Relaxed structures from a DFT study of the As vacancy at the As core of the 90° Shockley partial in GaAs (F-43m)

They can include metastable forms and reference structures, such as a clean host or a free molecule. Learned potentials proposed many of the starting structures, and made any amorphous part.

The defect in the dipole's cell (As287Ga288, charge +1), relaxed in r2SCAN:
575
Lattice="19.6274 -19.6999 0.0151 21.968 19.6999 -0.0305 0 0 16.0337" pbc="T T T"
As 20.436 -16.821 0.017
Ga 22.731 -15.99 0.014
As 15.667 -13.538 0.015
As 22.627 -13.535 0.009
Ga 17.998 -12.714 0.015
As 10.982 -10.258 0.027
As 17.966 -10.254 0.01
Ga 20.289 -9.436 0.006
As 20.324 -6.977 0.004
Ga 22.642 -6.153 -0.001
Ga 29.512 -6.175 0.002
Ga 8.597 -6.115 0.02
Ga 15.705 -6.139 0.001
As 8.504 -3.659 0.021
As 22.765 -3.693 -0.005
Ga 3.814 -2.863 0.019
Ga 18.192 -2.869 -0.003
As 38.109 -0.454 0.023
As 18.536 -0.425 -0.003
Ga 1.108 0.423 0.029
As 35.405 2.824 0.023
As 21.141 2.87 -0.009
Ga 16.641 3.747 -0.004
Ga 23.47 3.707 -0.013
Ga 37.747 3.706 -0.005
As 30.595 6.112 0.029
As 16.709 6.184 0.002
As 23.581 6.162 -0.006
Ga 19.002 6.985 -0.006
Ga 25.909 6.977 -0.002
Ga 32.934 6.95 0.006
As 19.023 9.435 0
As 25.946 9.438 -0.002
Ga 14.424 10.201 0.024
Ga 21.32 10.259 -0.006
Ga 28.271 10.263 0.011
As 21.282 12.717 -0.008
As 28.247 12.727 -0.003
Ga 16.672 13.448 -0.008
Ga 23.586 13.542 -0.008
As 23.474 15.999 -0.016
Ga 18.853 16.788 0
Ga 31.88 -2.862 0.144
As 3.445 -0.413 0.083
Ga 7.909 0.399 0.06
Ga 30.577 3.631 0.067
As 14.387 12.649 0.065
Ga 13.888 0.615 0.267
As 32.765 -0.622 0.656
Ga 11.644 0.607 1.303
Ga 12.18 -6.049 1.945
As 12.242 -3.568 1.853
As 28.842 -0.478 1.917
Ga 24.333 0.425 1.922
As 10.97 2.929 1.895
Ga 8.707 7.014 1.943
As 16.986 -16.793 2.02
Ga 19.303 -15.973 2.021
As 19.174 -13.526 2.016
As 26.049 -13.502 1.988
Ga 14.47 -12.744 2.023
Ga 21.483 -12.709 2.011
As 14.465 -10.264 2.013
As 21.443 -10.256 2.007
As 28.308 -10.252 1.984
Ga 30.618 -9.504 1.995
Ga 9.816 -9.388 2.032
Ga 16.802 -9.432 2.017
Ga 23.746 -9.43 2.004
As 30.598 -7.069 1.998
As 16.841 -6.965 2.019
As 23.773 -6.978 2.001
As 9.83 -6.897 2.019
Ga 19.179 -6.152 2.01
Ga 26.078 -6.171 1.992
As 5.025 -3.668 2.031
As 19.308 -3.692 2.013
As 26.177 -3.715 1.986
Ga 35.087 -3.396 2.038
Ga 21.644 -2.857 1.995
Ga 28.479 -2.923 1.983
Ga 14.686 -2.81 1.978
As 21.977 -0.41 1.978
Ga 17.501 0.409 2.027
Ga 39.277 0.47 1.969
As 4.241 2.875 2.003
As 17.716 2.867 2
As 24.636 2.873 1.979
Ga 34.082 3.549 2.017
Ga 20.018 3.696 1.998
Ga 27.006 3.671 1.985
Ga 6.497 3.757 1.962
Ga 13.212 3.817 1.967
As 27.086 6.141 1.995
As 34.104 6.056 2.008
As 13.269 6.237 1.998
As 20.127 6.152 1.999
Ga 29.431 6.949 2.039
Ga 15.573 6.979 2.006
Ga 22.434 6.985 1.998
As 15.578 9.418 2.021
As 22.472 9.444 2
As 29.461 9.435 2.015
Ga 17.868 10.229 2.004
Ga 24.786 10.271 2.001
As 17.833 12.685 2.004
As 24.762 12.733 1.999
Ga 20.123 13.508 2
Ga 27.081 13.571 2.004
As 20.016 15.969 1.991
Ga 22.296 16.819 1.986
As 21.949 19.277 1.984
Ga 32.877 -6.284 2.111
Ga 7.348 -2.791 2.067
As 15.211 -0.4 2.058
Ga 4.65 0.427 2.069
As 31.686 2.733 2.109
As 32.768 -3.814 2.213
As 7.031 -0.338 2.205
Ga 31.165 0.286 2.281
As 11.755 -0.361 3.634
Ga 11.194 -2.749 3.914
Ga 27.679 0.4 3.866
Ga 9.86 3.8 3.923
As 9.847 6.233 3.939
As 20.442 -16.818 4.026
Ga 22.739 -15.99 4.026
As 15.689 -13.517 4.026
As 22.622 -13.541 4.016
Ga 18.016 -12.703 4.022
Ga 24.915 -12.719 4.007
As 10.981 -10.264 4.028
As 24.868 -10.273 4.006
As 17.978 -10.249 4.016
Ga 27.163 -9.475 3.994
Ga 13.304 -9.386 4.009
Ga 20.298 -9.433 4.012
As 20.332 -6.978 4.008
As 27.16 -7.041 3.999
As 13.324 -6.898 3.985
Ga 29.466 -6.326 4.007
Ga 15.682 -6.108 4.021
Ga 22.646 -6.149 4.002
Ga 8.675 -5.999 4.03
As 29.461 -3.911 3.984
As 22.767 -3.695 3.995
As 15.779 -3.643 4.028
As 8.701 -3.492 4.034
Ga 3.789 -2.874 4.024
Ga 25.081 -2.871 3.984
Ga 18.162 -2.849 4.014
As 3.441 -0.42 4.019
As 25.371 -0.42 3.954
As 38.222 -0.445 3.972
Ga 1.128 0.429 3.998
Ga 14.054 0.394 4.045
Ga 20.873 0.419 4.014
As 28.147 2.828 4.009
As 14.284 2.868 3.954
As 21.154 2.871 3.997
As 35.441 2.893 4.012
As 7.575 2.999 3.991
Ga 16.579 3.679 3.998
Ga 23.485 3.703 3.987
Ga 37.789 3.74 3.995
As 16.68 6.136 4.008
As 23.594 6.165 3.996
Ga 32.932 6.944 4.012
Ga 12.137 7.015 3.999
Ga 18.979 6.955 4.001
Ga 25.923 6.989 3.996
As 12.127 9.445 4.004
As 19.011 9.411 4.004
As 25.969 9.459 4
Ga 14.434 10.193 4.031
Ga 21.309 10.243 4.005
Ga 28.299 10.305 4.01
As 21.275 12.702 4.005
As 28.307 12.788 4.002
Ga 16.7 13.434 4.032
Ga 23.577 13.531 4
As 23.458 15.988 3.994
Ga 18.897 16.78 4.006
As 36.27 -3.783 4.077
As 18.525 -0.406 4.07
Ga 30.561 3.598 4.103
As 30.594 6.089 4.064
As 14.417 12.632 4.071
Ga 31.656 -3.017 4.278
Ga 8.071 0.609 4.29
Ga 36.063 0.579 4.322
As 31.168 -0.615 4.718
Ga 10.309 0.597 5.329
As 28.87 -0.612 5.739
As 34.748 -0.513 5.945
As 10.939 2.921 5.905
As 16.976 -16.813 6.037
Ga 19.292 -15.983 6.034
As 19.169 -13.532 6.03
As 26.045 -13.504 6.026
Ga 14.51 -12.69 6.031
Ga 21.48 -12.716 6.024
As 21.436 -10.262 6.019
As 28.308 -10.261 5.998
As 14.487 -10.227 6.011
Ga 30.608 -9.487 6.026
Ga 9.815 -9.391 6.031
Ga 16.82 -9.418 6.019
Ga 23.738 -9.439 6.008
As 30.601 -7.055 6.032
As 16.857 -6.961 6.01
As 23.758 -6.99 6.009
As 9.828 -6.901 6.031
Ga 26.062 -6.198 6.004
Ga 12.175 -6.05 6.01
Ga 19.191 -6.149 6.011
As 26.13 -3.751 6
As 5 -3.697 6.021
As 19.32 -3.695 6.004
As 12.229 -3.564 6.007
Ga 28.426 -3.014 5.968
Ga 21.655 -2.862 6
Ga 7.309 -2.81 6.017
As 21.994 -0.416 6.006
Ga 24.313 0.438 5.975
Ga 39.337 0.441 6.01
As 4.234 2.879 6.019
As 17.695 2.863 6.007
As 24.62 2.884 5.998
Ga 13.231 3.709 5.968
Ga 20.011 3.684 5.998
Ga 26.974 3.701 5.986
Ga 6.501 3.756 6.021
As 20.122 6.145 6.005
As 13.255 6.16 5.987
As 27.075 6.162 6.007
As 34.155 6.163 6.016
Ga 8.71 7 5.961
Ga 15.552 6.954 6.012
Ga 22.432 6.973 6
Ga 29.418 6.972 6.04
As 15.571 9.4 6.033
As 22.469 9.432 6.007
As 29.456 9.45 6.02
Ga 17.868 10.202 6.013
Ga 24.783 10.257 6.004
As 17.851 12.653 6.027
As 24.752 12.717 6.003
Ga 20.129 13.513 6.014
Ga 27.068 13.549 6
As 20.024 15.974 6.02
Ga 22.307 16.822 6.006
As 22.027 19.286 5.996
Ga 32.896 -6.303 6.094
Ga 35.078 -2.977 6.052
Ga 14.642 -2.781 6.055
As 6.749 -0.401 6.095
Ga 4.471 0.417 6.059
Ga 17.325 0.417 6.066
As 31.902 2.841 6.138
Ga 34.226 3.705 6.066
As 32.864 -3.867 6.178
As 14.932 -0.332 6.195
Ga 32.511 0.461 6.443
As 10.193 -0.388 7.64
Ga 10.815 -2.774 7.915
As 25.502 -0.418 7.922
Ga 27.89 0.423 7.871
Ga 35.927 0.391 7.908
Ga 9.873 3.767 7.926
As 20.438 -16.821 8.043
Ga 22.731 -15.991 8.036
As 15.681 -13.526 8.036
As 22.628 -13.536 8.028
Ga 18.006 -12.703 8.035
Ga 24.911 -12.677 8.018
As 10.98 -10.247 8.041
As 17.972 -10.246 8.028
As 24.88 -10.234 8.015
Ga 13.314 -9.41 8.019
Ga 20.293 -9.431 8.023
Ga 27.183 -9.438 8.002
As 20.326 -6.973 8.021
As 27.2 -6.99 8.01
As 13.356 -6.939 7.993
Ga 22.643 -6.15 8.015
Ga 29.501 -6.201 8.029
Ga 8.596 -6.114 8.037
Ga 15.706 -6.137 8.018
As 36.242 -3.807 8.022
As 8.502 -3.658 8.039
As 15.833 -3.682 8.01
As 22.764 -3.691 8.01
As 29.553 -3.743 8.014
Ga 3.818 -2.866 8.041
Ga 18.193 -2.867 8.013
Ga 25.082 -2.86 7.998
As 18.536 -0.423 8.011
As 38.226 -0.435 7.989
Ga 20.856 0.422 7.989
As 35.447 2.827 8.033
As 7.628 2.878 8.002
As 21.141 2.871 8.006
As 28.179 2.861 7.97
As 14.358 2.998 8.005
Ga 16.64 3.747 8.012
Ga 23.47 3.708 8
Ga 37.759 3.72 8.021
As 30.597 6.113 8.042
As 9.84 6.202 7.96
As 16.709 6.183 8.017
As 23.58 6.163 8.01
Ga 12.137 6.974 7.989
Ga 19.003 6.983 8.012
Ga 25.908 6.979 8.012
Ga 32.932 6.967 8.022
As 12.131 9.406 7.999
As 19.025 9.431 8.021
As 25.945 9.44 8.015
Ga 14.427 10.194 8.04
Ga 21.322 10.256 8.013
Ga 28.271 10.264 8.025
As 21.287 12.712 8.019
As 28.245 12.728 8.014
Ga 16.685 13.448 8.017
Ga 23.59 13.54 8.012
As 23.481 15.996 8.011
Ga 18.858 16.8 8.016
As 3.464 -0.415 8.108
Ga 1.138 0.426 8.071
Ga 7.902 0.397 8.08
Ga 30.575 3.63 8.093
As 14.402 12.636 8.085
Ga 31.858 -3.018 8.229
Ga 13.888 0.615 8.283
As 32.41 -0.625 8.718
Ga 11.643 0.606 9.319
As 34.697 -0.625 9.748
As 12.242 -3.567 9.87
As 28.772 -0.471 9.937
Ga 24.32 0.428 9.934
As 10.97 2.928 9.912
As 16.983 -16.811 10.043
Ga 19.29 -15.978 10.044
As 19.172 -13.529 10.035
As 26.046 -13.507 10.006
Ga 14.468 -12.739 10.039
Ga 21.48 -12.711 10.03
As 14.467 -10.259 10.03
As 21.441 -10.258 10.025
As 28.304 -10.261 10.002
Ga 30.612 -9.514 10.013
Ga 9.815 -9.385 10.05
Ga 16.803 -9.43 10.034
Ga 23.743 -9.432 10.022
As 30.6 -7.086 10.016
As 16.842 -6.963 10.036
As 23.768 -6.981 10.018
As 9.829 -6.895 10.037
Ga 19.179 -6.151 10.027
Ga 26.072 -6.174 10.011
Ga 12.18 -6.047 9.963
As 19.306 -3.691 10.029
As 26.161 -3.717 10.004
Ga 35.091 -3.043 10.024
Ga 21.642 -2.857 10.011
Ga 28.461 -2.93 10.016
Ga 14.687 -2.808 9.995
As 21.969 -0.409 9.991
Ga 17.503 0.41 10.043
Ga 39.28 0.44 10.009
As 4.238 2.872 10.026
As 17.716 2.868 10.017
As 24.632 2.875 9.994
Ga 34.137 3.579 10.029
Ga 20.018 3.696 10.016
Ga 27 3.675 10.001
Ga 6.494 3.753 9.981
Ga 13.212 3.816 9.983
As 27.084 6.144 10.01
As 34.097 6.078 10.014
As 13.269 6.235 10.015
As 20.127 6.152 10.018
Ga 8.704 7.007 9.96
Ga 15.573 6.976 10.023
Ga 22.434 6.984 10.017
As 15.58 9.413 10.039
As 22.471 9.443 10.021
As 29.46 9.439 10.03
Ga 17.869 10.23 10.025
Ga 24.786 10.271 10.02
As 17.834 12.679 10.028
As 24.761 12.733 10.021
Ga 20.117 13.518 10.02
Ga 27.08 13.571 10.024
As 20.01 15.974 10.014
Ga 22.29 16.817 10.009
As 21.958 19.273 10.014
Ga 32.882 -6.309 10.126
As 5.024 -3.668 10.055
Ga 7.347 -2.792 10.088
As 15.212 -0.399 10.074
Ga 4.646 0.424 10.102
As 31.695 2.776 10.14
Ga 29.428 6.954 10.051
As 32.843 -3.876 10.247
As 7.028 -0.339 10.229
Ga 31.008 0.403 10.446
As 11.756 -0.361 11.65
Ga 11.195 -2.749 11.932
As 38.068 -0.43 11.939
Ga 27.629 0.409 11.895
Ga 35.696 0.421 11.856
Ga 9.86 3.798 11.941
As 20.435 -16.823 12.048
Ga 22.732 -15.994 12.046
As 15.675 -13.54 12.038
As 22.617 -13.545 12.035
Ga 18 -12.714 12.036
Ga 24.91 -12.723 12.025
As 10.981 -10.262 12.046
As 17.972 -10.258 12.032
As 24.864 -10.277 12.023
Ga 27.159 -9.48 12.01
Ga 13.303 -9.385 12.025
Ga 20.292 -9.439 12.029
As 20.328 -6.983 12.025
As 27.154 -7.047 12.016
As 13.324 -6.898 12.002
Ga 29.461 -6.336 12.017
Ga 22.641 -6.153 12.02
Ga 15.682 -6.108 12.038
Ga 8.676 -6 12.049
As 29.449 -3.921 12.003
As 36.237 -3.775 12.04
As 22.758 -3.698 12.013
As 15.78 -3.643 12.046
Ga 3.782 -2.874 12.048
Ga 25.07 -2.874 12.005
Ga 18.162 -2.849 12.031
As 25.335 -0.42 11.975
Ga 1.098 0.422 12.039
Ga 20.873 0.419 12.033
As 28.136 2.832 12.026
As 14.285 2.868 11.971
As 21.154 2.871 12.015
As 35.408 2.858 12.011
As 7.576 2.997 12.009
Ga 16.58 3.68 12.016
Ga 23.484 3.702 12.006
Ga 37.744 3.706 12.003
As 16.68 6.136 12.026
As 9.846 6.23 11.957
As 23.595 6.164 12.014
Ga 32.931 6.946 12.027
Ga 12.136 7.012 12.016
Ga 18.978 6.957 12.022
Ga 25.924 6.989 12.015
As 12.126 9.44 12.021
As 19.009 9.413 12.027
As 25.969 9.459 12.018
Ga 14.435 10.187 12.049
Ga 21.306 10.248 12.025
Ga 28.3 10.305 12.028
As 21.269 12.706 12.025
As 28.307 12.788 12.021
Ga 16.68 13.473 12.032
Ga 23.571 13.533 12.021
As 23.45 15.989 12.019
Ga 18.847 16.82 12.001
As 8.702 -3.493 12.053
As 3.423 -0.421 12.053
As 18.525 -0.406 12.088
Ga 14.056 0.394 12.062
Ga 30.547 3.624 12.129
As 30.587 6.106 12.081
As 14.417 12.617 12.088
Ga 31.654 -3.039 12.243
Ga 8.072 0.608 12.31
As 31.124 -0.635 12.745
Ga 10.312 0.597 13.347
As 28.829 -0.627 13.746
As 34.668 -0.496 13.837
As 10.941 2.921 13.923
As 16.948 -16.825 14.046
Ga 19.271 -15.995 14.048
As 19.157 -13.543 14.044
As 26.045 -13.504 14.042
Ga 14.499 -12.703 14.037
Ga 21.47 -12.723 14.04
As 21.43 -10.269 14.036
As 28.306 -10.262 14.014
As 14.482 -10.237 14.027
Ga 30.606 -9.488 14.04
Ga 16.815 -9.424 14.034
Ga 23.733 -9.445 14.026
As 30.597 -7.058 14.045
As 16.854 -6.966 14.027
As 23.754 -6.996 14.026
Ga 19.188 -6.153 14.029
Ga 26.057 -6.204 14.022
Ga 12.176 -6.052 14.027
As 26.119 -3.758 14.017
As 5 -3.698 14.038
As 19.317 -3.698 14.022
As 12.23 -3.565 14.024
Ga 28.415 -3.03 13.991
Ga 21.653 -2.865 14.021
Ga 35.037 -2.942 13.989
Ga 7.309 -2.81 14.035
As 21.989 -0.418 14.029
Ga 24.306 0.437 14.008
Ga 39.186 0.417 13.983
As 4.236 2.878 14.035
As 17.695 2.863 14.025
As 24.618 2.883 14.018
Ga 13.232 3.71 13.985
Ga 20.012 3.684 14.017
Ga 26.972 3.699 14.011
Ga 34.19 3.677 14.04
Ga 6.502 3.756 14.038
As 20.122 6.144 14.023
As 34.147 6.143 14.031
As 13.255 6.161 14.005
As 27.075 6.16 14.026
Ga 8.709 6.999 13.978
Ga 15.552 6.955 14.032
Ga 22.433 6.973 14.018
As 22.469 9.433 14.023
As 29.455 9.453 14.04
Ga 17.862 10.216 14.031
Ga 24.783 10.257 14.022
As 17.834 12.671 14.028
As 24.751 12.717 14.02
Ga 20.114 13.527 14.027
Ga 27.068 13.548 14.018
As 19.994 15.989 14.016
Ga 22.281 16.828 14.022
As 21.929 19.285 14.018
Ga 9.817 -9.395 14.052
As 9.83 -6.903 14.05
Ga 32.887 -6.297 14.095
Ga 14.643 -2.781 14.073
As 6.749 -0.401 14.114
Ga 4.47 0.416 14.079
Ga 17.326 0.417 14.085
As 31.867 2.826 14.14
Ga 29.415 6.978 14.061
As 15.569 9.4 14.053
As 32.845 -3.867 14.173
As 14.932 -0.332 14.213
Ga 32.423 0.434 14.503
As 10.198 -0.389 15.656
Ga 35.852 0.444 15.693
Ga 10.817 -2.775 15.932
As 25.513 -0.421 15.945
Ga 27.911 0.409 15.897
Ga 9.875 3.77 15.942
Ga 24.911 -12.675 16.033
As 24.883 -10.231 16.031
Ga 13.313 -9.415 16.035
Ga 27.187 -9.43 16.017
As 27.21 -6.98 16.025
As 13.355 -6.944 16.01
As 36.214 -3.766 15.993
As 15.833 -3.684 16.028
As 29.589 -3.719 16.02
Ga 25.084 -2.863 16.019
Ga 20.856 0.42 16.012
As 7.631 2.879 16.018
As 28.183 2.853 15.989
As 14.359 2.998 16.022
As 9.841 6.204 15.977
Ga 12.138 6.976 16.006
As 12.13 9.41 16.015
